Relaxed structures from a DFT study of the aqueous oxidation of the Si-Si bond of Si(OH)3-SiH3 (a cluster model of silicon) by peracetic acid with HF; 3 further explicit waters, its parts already together, multistep oxidation

They can include metastable forms and fragments. Learned potentials proposed many of the starting structures.

The reactants' complex (2 C, 1 F, 17 H, 9 O and 2 Si atoms, singlet), relaxed in B3LYP-D4 in a continuum of water:
31
pbc="F F F"
O -1.621 -1.339 2.221
Si -0.164 -0.598 2.237
O 1.04 -1.456 1.528
O -0.379 0.832 1.411
Si 0.449 -0.245 4.467
O -2.292 1.358 -0.314
O -1.453 1.855 -1.358
C -0.958 0.89 -2.156
C -0.146 1.473 -3.267
O -1.17 -0.297 -1.976
F 1.752 2.062 0.386
O -2.748 -1.756 -0.174
O 2.748 0.58 -1.213
O 1.178 -1.605 -1.189
H -2.06 -1.519 1.343
H 1.068 -1.556 0.543
H 0.416 1.309 1.074
H 0.65 -1.536 5.178
H 1.717 0.529 4.535
H -0.606 0.523 5.179
H -2.252 -1.169 -0.786
H 0.761 0.866 -3.394
H -0.742 1.4 -4.191
H 0.111 2.523 -3.081
H -1.615 1.152 0.406
H 2.203 -0.251 -1.271
H -2.576 -2.654 -0.494
H 2.733 0.971 -2.101
H 2.178 1.431 -0.319
H 1.451 -2.43 -1.62
H 0.33 -1.343 -1.604

The products' complex (2 C, 1 F, 17 H, 9 O and 2 Si atoms, singlet), relaxed in B3LYP-D4 in a continuum of water:
31
pbc="F F F"
O 1.525 -2.302 -0.994
Si 0.866 -0.827 -1.043
O 1.367 0.163 0.174
O -0.775 -0.958 -0.952
Si 1.038 1.07 -3.548
O 1.3 -0.11 -2.427
O -1.604 1.611 -0.683
C -1.046 2.595 -0.2
C -1.673 3.955 -0.14
O 0.175 2.554 0.306
F -1.508 -1.263 2.99
O 1.16 -0.955 2.596
O 1.641 -3.42 1.423
O -1.89 -2.508 0.962
H 0.59 1.641 0.245
H 1.312 -0.193 1.105
H -1.487 -1.986 0.218
H 2.036 0.896 -4.627
H 1.2 2.402 -2.918
H -0.331 0.943 -4.099
H -1.208 -0.075 -0.832
H -1.085 4.646 -0.764
H -1.64 4.334 0.892
H -2.708 3.917 -0.501
H 1.557 -2.783 -0.119
H 0.218 -0.975 2.876
H 1.661 -0.595 3.343
H 1.493 -2.619 1.978
H 0.892 -4.005 1.617
H -1.401 -3.347 0.988
H -1.677 -1.805 2.133

An intermediate (2 C, 1 F, 17 H, 9 O and 2 Si atoms, singlet), relaxed in B3LYP-D4 in a continuum of water:
31
pbc="F F F"
O -3.33 1.512 -0.434
Si -1.748 0.812 -0.521
O -1.196 1.855 0.708
O -1.517 1.231 -2.128
Si -2.449 -1.352 0.07
O 0.131 0.245 -0.394
O 0.405 -0.696 -1.437
C 1.164 -1.73 -1.049
C 1.404 -2.675 -2.186
O 1.589 -1.873 0.084
F 2.638 2.502 1.625
O 0.716 -1.064 2.547
O 0.478 1.447 2.575
O 2.103 1.947 -0.61
H -3.929 1.248 -1.147
H -1.885 2.464 1.017
H -0.679 0.954 -2.526
H -3.646 -1.758 -0.723
H -2.882 -1.335 1.498
H -1.452 -2.448 -0.06
H 2.416 2.281 0.591
H 1.067 -2.262 -3.144
H 2.477 -2.914 -2.226
H 0.854 -3.605 -1.972
H 1.342 1.867 2.289
H 1.386 -1.42 3.151
H 1.015 -1.311 1.638
H -0.201 1.621 1.817
H 0.618 0.415 2.601
H 1.313 1.318 -0.551
H 1.797 2.724 -1.105
